Relaxed structures from a DFT study of interstitial H near the interface of Si4O5N2 on Si(001)

They can include metastable forms and reference structures, such as a clean host or a free molecule. Learned potentials proposed many of the starting structures, and made any amorphous part.

A periodic cell (H7N22O54Si154, net moment 1 μB), relaxed in r2SCAN:
237
Lattice="11.5491 0 0 0 11.5491 0 -0.5436 -0.5228 28.8671" pbc="T T T"
O 10.91 7.286 0.156
O 3.31 11.334 0.322
O 0.404 11.359 0.295
Si 10.309 11.418 0.499
Si 9.298 3.842 0.554
O 5.157 6.03 0.59
Si 4.952 11.259 0.623
Si 2.19 3.569 0.663
Si 4.578 7.54 0.652
Si 5.191 3.29 0.827
Si 9.469 7.45 0.999
Si 2.278 7.594 1.011
Si 1.852 11.361 1.118
Si 9.571 1.795 1.803
O 5.56 8.078 1.837
Si 5.48 5.242 2.034
Si 1.798 5.537 2.025
Si 9.565 9.582 1.956
Si 5.494 1.463 2.131
Si 1.844 1.834 2.234
Si 9.391 5.515 2.217
Si 5.544 9.67 2.281
Si 1.828 9.431 2.374
Si 7.596 1.732 3.252
Si 11.36 1.868 3.408
Si 7.404 5.609 3.407
Si 11.411 5.568 3.425
Si 7.629 9.661 3.38
Si 3.66 5.571 3.503
Si 11.35 9.462 3.51
Si 3.707 1.734 3.627
Si 3.7 9.577 3.734
Si 7.512 3.658 4.727
Si 7.516 7.616 4.691
Si 7.601 -0.053 4.803
Si 11.369 7.507 4.809
Si 11.376 11.457 4.777
Si 3.713 3.696 4.911
Si 11.391 3.712 4.856
Si 3.714 7.524 4.869
Si 3.656 -0.091 5.046
Si 9.42 7.544 6.129
Si 1.683 -0.102 6.247
Si 5.681 -0.105 6.203
Si 9.491 -0.093 6.184
Si 1.761 3.694 6.233
Si 5.662 3.685 6.208
Si 9.428 3.712 6.159
Si 1.751 7.545 6.181
Si 5.663 7.567 6.17
Si 5.672 5.641 7.541
Si 9.435 5.643 7.535
Si 1.73 9.487 7.528
Si 5.653 9.501 7.524
Si 9.463 9.493 7.499
Si 1.743 1.791 7.608
Si 5.649 1.779 7.584
Si 9.472 1.805 7.565
Si 1.764 5.641 7.574
Si 3.692 9.517 8.836
Si 3.705 1.765 8.911
Si 7.557 1.774 8.939
Si 7.552 5.647 8.945
Si 11.371 5.649 8.92
Si 3.724 5.652 8.904
Si 7.561 9.51 8.9
Si 11.374 9.503 8.892
Si -0.166 1.793 8.952
Si 3.714 3.693 10.245
Si 3.712 7.631 10.222
Si 3.697 -0.163 10.263
Si -0.153 -0.147 10.305
Si 7.552 -0.143 10.318
Si -0.154 3.712 10.285
Si 7.541 3.698 10.272
Si -0.152 7.609 10.261
Si 7.557 7.605 10.27
Si 1.801 3.686 11.613
Si 5.619 3.695 11.628
Si 9.457 3.663 11.611
Si 1.8 7.618 11.598
Si 9.483 7.633 11.621
Si 5.616 7.672 11.609
Si 1.8 -0.163 11.657
Si 5.593 -0.152 11.658
Si 9.482 -0.133 11.689
Si 9.501 5.638 12.826
Si 1.827 5.656 12.879
Si 5.575 5.704 12.852
Si 1.787 1.766 13.015
Si 5.583 1.764 13.016
Si 9.459 1.788 13.065
Si 1.822 9.485 13.071
Si 5.641 9.535 13.114
Si 9.468 9.515 13.084
Si -0.125 5.552 14.139
Si 7.552 5.762 14.058
Si 3.715 5.703 14.293
Si -0.128 1.727 14.391
Si 7.492 1.716 14.398
Si 3.688 1.824 14.429
Si -0.134 9.451 14.41
Si 3.73 9.482 14.521
Si 7.574 9.627 14.533
Si 7.336 3.845 15.303
Si 0.216 3.737 15.538
Si -0.106 7.383 15.535
Si 7.553 7.536 15.594
Si 3.657 3.829 15.721
Si -0.189 -0.187 15.809
Si 3.725 -0.083 15.821
Si 3.757 7.501 15.864
Si 7.597 -0.015 16.095
H 10.17 3.004 16.668
Si 5.622 4.457 16.79
Si 9.499 7.012 16.767
Si 8.898 3.764 16.91
Si 5.793 6.804 16.939
Si 1.717 6.891 16.919
Si 1.738 0.188 17.039
H 1.736 1.685 17.078
Si 1.835 4.413 17.083
Si 5.536 -0.043 17.353
N 9.323 5.345 17.419
Si 9.659 -0.049 17.479
O 8.112 2.733 17.948
O 1.361 7.815 18.237
O 5.301 10.096 18.225
O 5.877 3.967 18.374
N 9.756 7.582 18.407
O 9.512 10.189 18.433
N 5.554 1.313 18.514
O 6.28 6.969 18.503
O 10.173 1.1 18.559
O 1.961 3.692 18.563
Si 6.707 2.62 18.734
Si 9.69 5.963 18.958
Si 1.793 -0.088 19.373
Si 9.386 8.902 19.405
O 11.116 5.402 19.477
O 3.387 8.618 19.599
Si 4.387 9.897 19.581
N 3.494 -0.165 19.676
Si 1.776 8.339 19.702
Si 4.46 1.25 19.875
Si 7.128 7.063 19.884
N 0.99 1.463 19.96
Si 1.881 3.011 20.04
N 7.791 8.67 19.996
Si 10.811 1.29 20.057
N 8.463 5.905 20.127
N 1.14 9.952 20.051
O 7.172 2.408 20.262
N 3.431 2.489 20.61
O 1.325 7.07 20.694
O 7.493 -0.273 20.809
Si 0.418 5.67 20.836
O 10.349 8.982 20.764
O 5.4 9.663 20.817
O 10.565 -0.046 20.927
O 10.056 2.456 20.904
H 6.133 6.844 20.934
O 1.292 4.261 20.994
Si 7.005 9.747 21.06
Si -0.134 10.156 21.191
Si 6.938 1.179 21.322
N 5.26 1.06 21.447
Si 8.983 5.626 21.739
N 10.718 5.845 22.039
H 2.744 0.563 22.147
Si 3.78 1.597 22.133
O 8.581 4.142 22.243
Si 9.189 2.65 22.287
O 7.932 1.632 22.517
O 8.078 6.688 22.56
O 7.324 9.271 22.592
O 0.529 10.343 22.673
Si 7.22 7.822 23.317
O 5.629 7.443 23.366
O 10.142 2.44 23.565
O 3.876 2.059 23.693
H 1.22 4.706 23.743
Si 10.939 6.154 23.722
O 10.781 7.741 24.065
Si 0.996 10.875 24.163
H 7.055 4.387 24.332
N 0.846 5.459 24.305
O 3.215 8.099 24.338
O 2.503 -0.091 24.406
O 9.628 5.529 24.467
O 0.042 0.549 24.601
Si 4.696 7.522 24.687
Si 10.483 1.666 24.938
N 7.823 7.753 24.921
Si 3.554 1.031 24.954
N 0.862 9.476 25.132
N 7.091 4.955 25.167
Si 8.366 6.087 25.321
Si 10.889 8.748 25.34
O 4.908 0.279 25.426
O 4.587 6.036 25.371
O 9.778 9.915 25.428
Si 2.185 8.5 25.549
O 9.212 0.927 25.617
N 5.367 8.63 25.82
O 11.029 2.779 25.964
Si 1.338 5.545 25.96
Si 7.049 8.838 26.035
N 7.267 10.56 26.023
O 3.012 1.929 26.185
Si 5.716 5.15 26.166
O 1.803 7.071 26.215
Si 8.896 11.017 26.245
O 2.463 4.46 26.384
Si 5.929 -0.072 26.655
O 10.868 7.907 26.715
O 2.946 9.378 26.663
N 5.082 3.676 26.792
N 8.854 6.155 26.945
Si 3.39 3.289 27.025
N -0.006 5.252 27.003
Si 4.445 9.11 27.173
O 6.489 1.308 27.302
Si -0.397 3.61 27.339
O 6.28 6.041 27.413
Si 10.447 6.504 27.42
O 7.444 8.386 27.553
O 9.225 11.003 27.837
Si 6.069 2.76 27.927
Si 7.613 6.8 27.95
N 5.096 10.547 27.879
O 0.711 2.838 28.214
O 4.378 7.897 28.222
O 9.865 3.577 28.28
O 7.415 3.46 28.488
H 1.209 7.313 28.524
N 3.182 3.005 28.742

A periodic cell (H7N22O54Si154, charge -1), relaxed in r2SCAN:
237
Lattice="11.5491 0 0 0 11.5491 0 -0.5436 -0.5228 28.8671" pbc="T T T"
O 10.916 7.278 0.154
O 3.311 11.331 0.32
O 0.404 11.357 0.296
Si 10.309 11.415 0.504
Si 9.305 3.838 0.556
O 5.157 6.026 0.59
Si 4.954 11.254 0.625
Si 2.202 3.565 0.661
Si 4.579 7.537 0.653
Si 5.197 3.285 0.824
Si 9.475 7.445 0.998
Si 2.279 7.592 1.011
Si 1.854 11.358 1.119
Si 9.569 1.791 1.806
O 5.558 8.074 1.84
Si 5.479 5.237 2.036
Si 1.801 5.532 2.024
Si 9.562 9.577 1.958
Si 5.492 1.46 2.132
Si 1.845 1.833 2.233
Si 9.389 5.512 2.219
Si 5.541 9.666 2.286
Si 1.826 9.428 2.374
Si 7.592 1.728 3.258
Si 11.36 1.865 3.408
Si 7.4 5.605 3.411
Si 11.41 5.563 3.426
Si 7.625 9.656 3.386
Si 3.658 5.566 3.506
Si 11.347 9.459 3.512
Si 3.704 1.731 3.629
Si 3.694 9.573 3.737
Si 7.503 3.654 4.734
Si 7.507 7.613 4.7
Si 7.592 -0.058 4.811
Si 11.362 7.503 4.811
Si 11.369 11.455 4.779
Si 3.706 3.692 4.916
Si 11.385 3.708 4.858
Si 3.705 7.521 4.873
Si 3.646 11.456 5.048
Si 9.414 7.54 6.135
Si 5.666 -0.108 6.211
Si 9.484 -0.096 6.189
Si 1.752 3.69 6.237
Si 5.651 3.681 6.216
Si 9.422 3.708 6.162
Si 1.741 7.541 6.186
Si 5.648 7.567 6.181
Si 1.673 -0.104 6.252
Si 5.657 5.639 7.55
Si 9.428 5.637 7.539
Si 1.714 9.486 7.533
Si 5.626 9.502 7.539
Si 9.452 9.49 7.506
Si 1.729 1.79 7.615
Si 5.633 1.775 7.594
Si 9.462 1.802 7.571
Si 1.751 5.637 7.579
Si 3.686 1.767 8.923
Si 7.545 1.773 8.944
Si 3.707 5.647 8.913
Si 7.542 5.643 8.945
Si 11.361 5.643 8.929
Si 3.661 9.517 8.859
Si 7.542 9.508 8.899
Si 11.363 9.498 8.903
Si 11.37 1.794 8.963
Si 3.674 7.621 10.238
Si 3.661 -0.155 10.287
Si -0.17 -0.148 10.315
Si 7.536 -0.147 10.32
Si -0.168 3.709 10.302
Si 3.689 3.693 10.262
Si 7.533 3.697 10.276
Si -0.166 7.603 10.272
Si 7.545 7.603 10.264
Si 1.78 3.693 11.642
Si 5.606 3.698 11.627
Si 9.441 3.68 11.625
Si 1.769 7.584 11.637
Si 9.465 7.626 11.622
Si 5.599 7.666 11.59
Si 1.764 -0.147 11.698
Si 5.573 -0.15 11.657
Si 9.465 -0.134 11.693
Si 5.556 5.71 12.844
Si 9.535 5.651 12.85
Si 5.564 1.767 13.015
Si 1.733 5.634 12.953
Si 1.739 1.787 13.067
Si 9.451 1.79 13.058
Si 1.799 9.476 13.081
Si 5.634 9.524 13.093
Si 9.471 9.509 13.081
Si 7.548 5.784 14.026
Si -0.189 5.335 14.268
Si 3.691 5.683 14.279
Si 7.481 1.733 14.379
Si 3.675 1.818 14.439
Si -0.143 9.411 14.435
Si -0.19 1.721 14.452
Si 3.732 9.449 14.498
Si 7.567 9.624 14.51
Si 7.341 3.869 15.275
Si -0.12 7.307 15.475
Si 7.549 7.547 15.591
Si 3.604 3.83 15.732
Si -0.177 -0.224 15.822
Si 3.758 -0.127 15.792
Si 3.739 7.473 15.854
Si 7.623 -0.016 16.056
Si -0.232 3.297 16.195
Si 9.07 3.826 16.746
Si 5.621 4.447 16.777
Si 9.512 7.058 16.766
Si 5.784 6.798 16.93
Si 1.686 6.88 16.899
Si 1.785 0.156 17.009
H 1.96 1.641 17.06
Si 1.72 4.396 17.087
Si 5.578 -0.052 17.309
H -0.068 2.239 17.271
N 9.259 5.41 17.404
Si 9.668 -0.066 17.492
O 8.259 2.743 17.778
O 1.369 7.852 18.202
O 5.35 10.1 18.211
O 6.005 3.946 18.336
N 5.632 1.327 18.443
N 9.789 7.593 18.423
O 9.465 10.164 18.422
O 6.268 6.968 18.501
Si 6.87 2.597 18.609
O 2.067 3.743 18.58
O 10.101 1.031 18.654
Si 9.682 5.966 18.936
Si 1.832 -0.068 19.34
Si 9.392 8.898 19.415
O 11.104 5.383 19.463
N 3.545 -0.125 19.631
O 3.403 8.649 19.576
Si 4.416 9.921 19.552
Si 1.79 8.36 19.666
Si 4.525 1.296 19.803
N 1.023 1.477 19.929
Si 7.124 7.044 19.874
Si 1.919 3.027 20.025
N 7.801 8.64 20.015
N 1.166 9.977 20.039
Si 10.846 1.296 20.075
O 7.365 2.331 20.124
N 8.465 5.897 20.121
N 3.467 2.494 20.594
O 1.33 7.08 20.652
O 7.555 -0.31 20.797
Si 0.427 5.674 20.803
O 10.363 9.018 20.769
O 5.411 9.685 20.807
O 10.14 2.494 20.923
H 6.135 6.82 20.93
O 10.631 -0.006 21.009
O 1.308 4.272 20.986
Si 7.017 9.732 21.055
Si 7.033 1.174 21.233
Si -0.096 10.17 21.191
N 5.355 1.125 21.36
Si 8.998 5.632 21.723
N 10.734 5.858 22.024
H 2.889 0.491 22.113
Si 3.866 1.583 22.083
O 8.603 4.15 22.241
Si 9.233 2.666 22.274
O 7.983 1.637 22.461
O 8.093 6.684 22.564
O 7.316 9.268 22.598
O 0.582 10.303 22.677
Si 7.227 7.816 23.311
O 5.637 7.43 23.368
O 10.15 2.457 23.581
O 3.935 2.035 23.654
H 1.267 4.746 23.713
Si 10.953 6.159 23.706
O 10.797 7.745 24.064
Si 1.015 10.867 24.157
H 7.067 4.389 24.324
N 0.856 5.46 24.3
O 3.223 8.093 24.343
O 2.516 -0.084 24.394
O 9.648 5.535 24.466
O 0.046 0.536 24.581
Si 4.706 7.516 24.688
Si 3.581 1.032 24.923
Si 10.496 1.658 24.934
N 7.832 7.75 24.917
N 0.876 9.479 25.146
N 7.105 4.952 25.163
Si 8.38 6.087 25.313
Si 10.903 8.747 25.341
O 4.921 0.27 25.423
O 4.597 6.031 25.374
O 9.787 9.908 25.434
O 9.224 0.919 25.615
Si 2.194 8.496 25.555
N 5.377 8.624 25.821
O 11.046 2.758 25.973
Si 1.345 5.541 25.954
Si 7.06 8.833 26.032
N 7.276 10.556 26.024
O 3.034 1.941 26.146
Si 5.731 5.146 26.163
O 1.812 7.065 26.219
Si 8.905 11.012 26.247
O 2.474 4.46 26.381
Si 5.937 -0.078 26.655
O 10.879 7.901 26.714
O 2.958 9.37 26.668
N 5.096 3.673 26.789
N 8.863 6.152 26.94
Si 3.402 3.285 27.013
N 0.001 5.244 26.996
Si 4.458 9.104 27.176
O 6.495 1.302 27.301
Si -0.388 3.602 27.339
O 6.292 6.035 27.413
Si 10.455 6.498 27.417
O 7.454 8.382 27.549
O 9.228 11.002 27.839
Si 6.078 2.757 27.927
Si 7.624 6.795 27.946
N 5.104 10.542 27.881
O 0.721 2.834 28.213
O 4.391 7.889 28.222
O 9.877 3.574 28.285
O 7.427 3.455 28.481
H 1.212 7.309 28.524
N 3.192 2.995 28.729

A periodic cell (H7N22O54Si154, charge -1), relaxed in r2SCAN:
237
Lattice="11.5491 0 0 0 11.5491 0 -0.5436 -0.5228 28.8671" pbc="T T T"
O 10.92 7.289 0.147
O 3.319 11.326 0.317
O 0.415 11.352 0.287
Si 10.32 11.413 0.491
Si 9.306 3.837 0.558
O 5.169 6.027 0.587
Si 4.588 7.536 0.648
Si 4.962 11.252 0.621
Si 2.189 3.568 0.655
Si 5.197 3.29 0.829
Si 9.482 7.449 0.996
Si 2.29 7.59 1.011
Si 1.862 11.355 1.114
Si 9.582 1.787 1.8
O 5.582 8.078 1.821
Si 5.492 5.241 2.034
Si 1.804 5.532 2.021
Si 9.577 9.579 1.955
Si 5.505 1.459 2.125
Si 1.853 1.83 2.226
Si 9.4 5.515 2.215
Si 5.559 9.667 2.278
Si 1.841 9.427 2.373
Si 7.607 1.724 3.25
Si 11.373 1.859 3.407
Si 7.415 5.607 3.407
Si 11.421 5.564 3.424
Si 7.642 9.656 3.382
Si 3.67 5.565 3.497
Si 11.364 9.459 3.51
Si 3.719 1.728 3.62
Si 3.715 9.57 3.731
Si 7.527 3.653 4.722
Si 7.531 7.612 4.695
Si 7.616 -0.059 4.807
Si 11.384 7.504 4.81
Si 11.396 11.451 4.782
Si 3.73 3.69 4.904
Si 11.406 3.706 4.851
Si 3.73 7.518 4.865
Si 3.675 11.454 5.043
Si 9.437 7.538 6.132
Si 5.696 -0.11 6.21
Si 9.509 -0.1 6.187
Si 1.778 3.687 6.224
Si 5.679 3.68 6.203
Si 9.444 3.705 6.154
Si 1.771 7.54 6.179
Si 5.676 7.562 6.174
Si 1.707 -0.109 6.252
Si 5.691 5.632 7.542
Si 9.453 5.632 7.532
Si 1.762 9.479 7.532
Si 5.669 9.494 7.535
Si 9.484 9.486 7.504
Si 1.768 1.791 7.607
Si 5.672 1.78 7.584
Si 9.493 1.802 7.564
Si 1.784 5.632 7.566
Si -0.142 1.789 8.949
Si 3.73 1.774 8.912
Si 7.581 1.771 8.941
Si -0.155 5.637 8.91
Si 3.741 5.642 8.902
Si 7.573 5.638 8.945
Si -0.143 9.493 8.888
Si 3.715 9.508 8.862
Si 7.581 9.5 8.906
Si -0.128 7.594 10.25
Si 3.744 7.603 10.239
Si -0.123 -0.154 10.297
Si 3.73 -0.147 10.267
Si 7.578 -0.147 10.316
Si -0.13 3.707 10.284
Si 3.741 3.696 10.26
Si 7.571 3.692 10.279
Si 7.584 7.591 10.275
Si 1.82 3.678 11.624
Si 5.652 3.7 11.643
Si 9.491 3.661 11.619
Si 1.816 7.593 11.596
Si 9.519 7.635 11.617
Si 5.653 7.651 11.629
Si 5.624 -0.154 11.664
Si 9.516 -0.161 11.674
Si 1.83 -0.147 11.652
Si 9.553 5.645 12.827
Si 1.862 5.641 12.904
Si 5.67 5.69 12.901
Si 1.805 1.765 13.044
Si 5.629 1.77 13.023
Si 9.497 1.76 13.037
Si 1.852 9.484 13.028
Si 5.706 9.527 13.106
Si 9.444 9.505 13.089
Si 7.658 5.768 14.134
Si -0.091 5.553 14.175
Si 3.771 5.674 14.292
Si -0.1 9.486 14.345
Si -0.129 1.734 14.421
Si 7.553 1.742 14.375
Si 3.728 1.808 14.436
Si 3.758 9.44 14.466
Si 7.577 9.78 14.568
Si 7.607 3.827 15.394
Si -0.017 7.459 15.5
Si 7.618 7.662 15.549
Si -0.021 3.728 15.688
Si 3.757 3.811 15.741
Si -0.208 -0.211 15.81
Si 3.686 -0.15 15.771
Si 3.814 7.478 15.847
Si 7.556 0.374 16.369
Si 5.803 4.436 16.742
Si 9.474 4.024 16.76
Si 9.589 7.288 16.758
Si 5.884 6.804 16.884
Si 1.772 6.888 16.909
Si 1.728 0.161 17.023
H 1.765 1.658 17.064
Si 1.854 4.383 17.052
N 9.431 5.642 17.303
Si 5.403 -0.128 17.36
O 7.56 1.839 17.355
Si 9.628 -0.042 17.489
H 9.433 3.277 18.029
O 1.398 7.794 18.236
O 6.107 3.87 18.289
O 5.165 10.042 18.28
O 10.176 1.135 18.538
N 5.253 1.267 18.477
Si 6.602 2.344 18.52
O 6.282 6.967 18.474
N 9.825 7.746 18.451
O 1.974 3.699 18.558
O 9.435 10.289 18.55
Si 9.724 6.095 18.895
Si 1.737 -0.105 19.367
O 11.109 5.447 19.438
Si 9.336 8.982 19.481
Si 1.714 8.336 19.716
O 3.323 8.595 19.724
Si 4.305 9.879 19.668
N 3.395 -0.206 19.809
Si 4.338 1.232 19.9
N 0.97 1.469 19.936
Si 7.114 7.051 19.856
Si 10.796 1.325 20.032
O 7.288 2.194 19.981
Si 1.849 3.016 20.033
N 7.735 8.663 20.021
N 1.034 9.942 20.024
N 8.492 5.951 20.067
N 3.373 2.503 20.655
O 1.264 7.084 20.715
O 7.468 -0.328 20.831
Si 0.384 5.674 20.812
O 10.081 2.516 20.882
H 6.124 6.775 20.899
O 10.246 9.055 20.881
O 5.343 9.66 20.888
O 10.547 0.02 20.954
O 1.25 4.268 20.978
Si 6.949 9.717 21.095
Si 6.949 1.167 21.205
Si -0.183 10.201 21.21
N 5.271 1.139 21.405
Si 8.975 5.642 21.681
N 10.697 5.84 22.024
H 2.817 0.562 22.213
Si 3.806 1.638 22.16
Si 9.178 2.68 22.237
O 8.551 4.165 22.189
O 7.907 1.681 22.403
O 8.074 6.686 22.537
O 7.289 9.258 22.628
O 0.531 10.384 22.672
Si 7.212 7.796 23.315
O 5.625 7.399 23.369
O 10.086 2.447 23.551
O 3.908 2.089 23.726
H 1.251 4.738 23.704
Si 10.926 6.143 23.703
O 10.78 7.732 24.057
Si 0.988 10.899 24.165
H 7.051 4.379 24.332
N 0.836 5.45 24.291
O 3.216 8.092 24.332
O 2.492 -0.067 24.427
O 9.626 5.518 24.465
O 0.027 0.569 24.601
Si 4.693 7.508 24.686
Si 10.453 1.678 24.919
N 7.82 7.734 24.919
Si 3.559 1.042 24.964
N 0.86 9.483 25.119
N 7.091 4.943 25.17
Si 8.367 6.075 25.32
Si 10.889 8.746 25.324
O 4.907 0.274 25.431
O 4.582 6.029 25.385
O 9.776 9.912 25.413
Si 2.182 8.503 25.535
O 9.194 0.924 25.606
N 5.368 8.621 25.813
Si 1.337 5.543 25.943
O 10.996 2.788 25.954
Si 7.05 8.826 26.028
N 7.267 10.55 26.022
O 3.016 1.93 26.201
Si 5.719 5.144 26.169
O 1.796 7.072 26.198
Si 8.896 11.011 26.236
O 2.467 4.463 26.378
Si 5.931 -0.08 26.654
O 10.865 7.911 26.704
O 2.946 9.374 26.652
N 5.087 3.672 26.796
N 8.859 6.147 26.944
Si 3.392 3.294 27.029
N -0.004 5.252 26.99
Si 4.445 9.104 27.165
O 6.49 1.299 27.304
Si -0.398 3.612 27.329
O 6.288 6.034 27.416
Si 10.452 6.506 27.411
O 7.447 8.379 27.547
O 9.237 10.997 27.826
Si 6.074 2.753 27.929
Si 7.621 6.795 27.949
N 5.1 10.536 27.875
O 0.724 2.841 28.192
O 4.373 7.888 28.211
O 9.881 3.582 28.293
O 7.427 3.446 28.482
H 1.226 7.306 28.521
N 3.188 3.012 28.745

A periodic cell (H7N22O54Si154, charge -1), relaxed in r2SCAN:
237
Lattice="11.5491 0 0 0 11.5491 0 -0.5436 -0.5228 28.8671" pbc="T T T"
O 10.891 7.27 0.158
O 0.375 11.334 0.301
O 3.285 11.308 0.331
Si 10.28 11.405 0.501
Si 2.172 3.544 0.636
Si 9.277 3.83 0.555
O 5.125 6.01 0.587
Si 4.929 11.236 0.628
Si 4.55 7.521 0.651
Si 5.165 3.268 0.808
Si 9.448 7.432 0.996
Si 2.251 7.573 1.011
Si 1.825 11.336 1.121
Si 9.543 1.778 1.806
O 5.534 8.054 1.838
Si 5.447 5.215 2.028
Si 1.773 5.508 2.014
Si 9.534 9.563 1.957
Si 5.466 1.447 2.126
Si 1.818 1.817 2.223
Si 9.357 5.5 2.219
Si 5.515 9.646 2.286
Si 1.798 9.406 2.376
Si 7.565 1.707 3.257
Si 11.335 1.846 3.406
Si 11.383 5.542 3.42
Si 7.369 5.584 3.409
Si 7.599 9.634 3.387
Si 3.628 5.544 3.499
Si 11.319 9.439 3.511
Si 3.678 1.709 3.622
Si 3.67 9.549 3.737
Si 7.479 3.633 4.731
Si 7.481 7.59 4.7
Si 7.565 -0.081 4.813
Si 11.337 7.481 4.807
Si 11.345 11.434 4.778
Si 3.682 3.669 4.908
Si 11.36 3.688 4.854
Si 3.68 7.495 4.869
Si 3.624 11.434 5.045
Si 9.39 7.515 6.134
Si 1.73 3.666 6.229
Si 5.626 3.656 6.211
Si 9.398 3.685 6.16
Si 1.718 7.517 6.181
Si 5.623 7.539 6.18
Si 1.65 11.421 6.247
Si 5.641 11.412 6.217
Si 9.46 11.428 6.19
Si 5.634 5.61 7.548
Si 9.405 5.613 7.54
Si 1.695 9.46 7.528
Si 5.603 9.467 7.546
Si 9.43 9.462 7.508
Si 1.71 1.766 7.607
Si 5.612 1.752 7.591
Si 9.44 1.778 7.57
Si 1.733 5.61 7.571
Si 3.665 1.739 8.918
Si 7.522 1.746 8.943
Si 3.684 5.617 8.912
Si 7.519 5.615 8.947
Si 11.346 5.612 8.921
Si 3.635 9.483 8.865
Si 7.522 9.475 8.909
Si 11.348 9.469 8.9
Si 11.353 1.764 8.957
Si 3.651 7.583 10.246
Si -0.179 -0.177 10.31
Si 3.649 -0.182 10.281
Si 7.512 -0.173 10.32
Si -0.181 3.68 10.294
Si 3.672 3.663 10.259
Si 7.51 3.669 10.277
Si -0.174 7.567 10.264
Si 7.518 7.566 10.279
Si 1.763 3.642 11.642
Si 9.43 3.63 11.615
Si 5.584 3.67 11.629
Si 5.566 7.644 11.61
Si 9.461 7.585 11.612
Si 1.759 -0.183 11.691
Si 5.553 -0.171 11.664
Si 9.451 -0.171 11.677
Si 1.746 7.549 11.655
Si 9.476 5.601 12.838
Si 5.514 5.678 12.851
Si 5.551 1.749 13.024
Si 1.757 5.576 12.963
Si 1.75 1.74 13.072
Si 9.441 1.745 13.051
Si 1.808 9.45 13.086
Si 5.604 9.509 13.108
Si 9.456 9.467 13.053
Si 7.503 5.753 14.027
Si -0.212 5.442 14.244
Si 3.681 5.638 14.334
Si -0.188 1.698 14.442
Si 7.478 1.695 14.374
Si -0.155 9.415 14.395
Si 3.673 1.793 14.466
Si 3.713 9.46 14.547
Si 7.566 9.589 14.479
Si 7.341 3.837 15.268
Si -0.126 7.365 15.532
Si 7.514 7.524 15.574
Si -0.175 -0.247 15.813
Si -0.238 3.621 15.821
Si 3.612 3.78 15.801
Si 3.764 -0.108 15.861
Si 3.731 7.456 15.874
Si 7.637 -0.078 16.013
Si 9.103 3.869 16.709
Si 5.652 4.389 16.811
Si 9.472 7.088 16.764
Si 5.773 6.758 16.946
Si 1.681 6.883 16.943
Si 1.75 0.197 17.025
H 1.685 1.694 16.965
Si 1.693 4.376 17.119
Si 5.659 -0.113 17.332
N 9.28 5.433 17.396
Si 9.674 -0.049 17.464
O 8.395 2.74 17.712
O 1.374 7.861 18.233
O 5.34 10.055 18.224
O 6.102 3.853 18.322
N 5.896 1.199 18.409
H 3.733 2.182 18.387
N 9.72 7.644 18.402
O 9.431 10.231 18.448
O 10.23 1.095 18.529
O 6.269 6.96 18.499
Si 7.007 2.503 18.556
O 1.857 3.792 18.637
Si 9.657 6.017 18.94
Si 1.84 -0.013 19.365
Si 9.344 8.944 19.419
O 11.091 5.484 19.462
N 3.545 -0.061 19.599
Si 4.398 1.527 19.569
O 3.393 8.706 19.608
Si 4.401 9.999 19.582
Si 1.79 8.41 19.695
Si 7.098 7.074 19.888
Si 10.839 1.323 20.038
N 1.003 1.502 19.955
N 7.76 8.673 20.024
N 1.15 10.021 20.039
O 7.549 2.32 20.061
Si 1.855 3.076 20.116
N 8.443 5.935 20.119
N 3.357 2.601 20.728
O 1.309 7.143 20.688
O 10.341 9.03 20.749
O 7.551 -0.295 20.83
Si 0.392 5.747 20.825
O 5.383 9.741 20.849
O 10.562 0.001 20.924
O 10.138 2.509 20.902
H 6.098 6.846 20.93
O 1.227 4.341 21.041
Si 6.986 9.768 21.081
Si 7.019 1.22 21.153
N 5.354 1.315 21.162
Si -0.135 10.204 21.165
Si 8.971 5.654 21.723
Si 3.902 1.601 22.02
N 10.691 5.917 22.03
H 3.053 0.403 22.089
Si 9.2 2.668 22.242
O 8.6 4.166 22.223
O 7.933 1.669 22.431
O 8.048 6.685 22.568
O 7.294 9.274 22.615
O 0.503 10.352 22.666
Si 7.194 7.822 23.317
O 5.606 7.434 23.372
O 3.989 1.993 23.627
O 10.113 2.442 23.557
H 1.269 4.8 23.68
Si 10.918 6.171 23.713
O 10.752 7.752 24.085
Si 0.976 10.886 24.147
H 7.044 4.38 24.33
N 0.823 5.468 24.297
O 3.196 8.093 24.343
O 2.478 -0.075 24.369
O 9.62 5.532 24.47
O 0.011 0.544 24.612
Si 4.676 7.514 24.689
Si 3.572 1.023 24.879
Si 10.448 1.665 24.922
N 7.8 7.746 24.925
N 0.848 9.485 25.13
N 7.08 4.948 25.166
Si 8.352 6.085 25.312
O 4.877 0.229 25.433
O 4.569 6.029 25.377
Si 10.877 8.758 25.351
O 9.759 9.915 25.446
Si 2.163 8.502 25.547
O 9.178 0.925 25.613
N 5.348 8.616 25.829
Si 1.319 5.544 25.947
O 10.978 2.777 25.962
Si 7.03 8.827 26.039
N 7.246 10.547 26.034
O 3.02 1.943 26.104
Si 5.705 5.142 26.16
O 1.783 7.071 26.218
Si 8.87 11.019 26.246
O 2.446 4.462 26.381
Si 5.901 -0.092 26.655
O 10.856 7.916 26.731
O 2.925 9.371 26.668
N 5.071 3.67 26.787
N 8.84 6.153 26.941
Si 3.376 3.274 26.986
N -0.024 5.249 26.994
Si 4.423 9.096 27.176
O 6.459 1.291 27.298
Si -0.424 3.609 27.328
O 6.265 6.026 27.418
Si 10.432 6.504 27.417
O 7.423 8.376 27.56
O 9.197 11.012 27.842
Si 6.05 2.747 27.916
Si 7.598 6.789 27.945
N 5.077 10.527 27.891
O 0.688 2.824 28.192
O 4.35 7.882 28.225
O 9.858 3.587 28.303
O 7.402 3.436 28.478
H 1.187 7.295 28.523
N 3.162 2.971 28.709
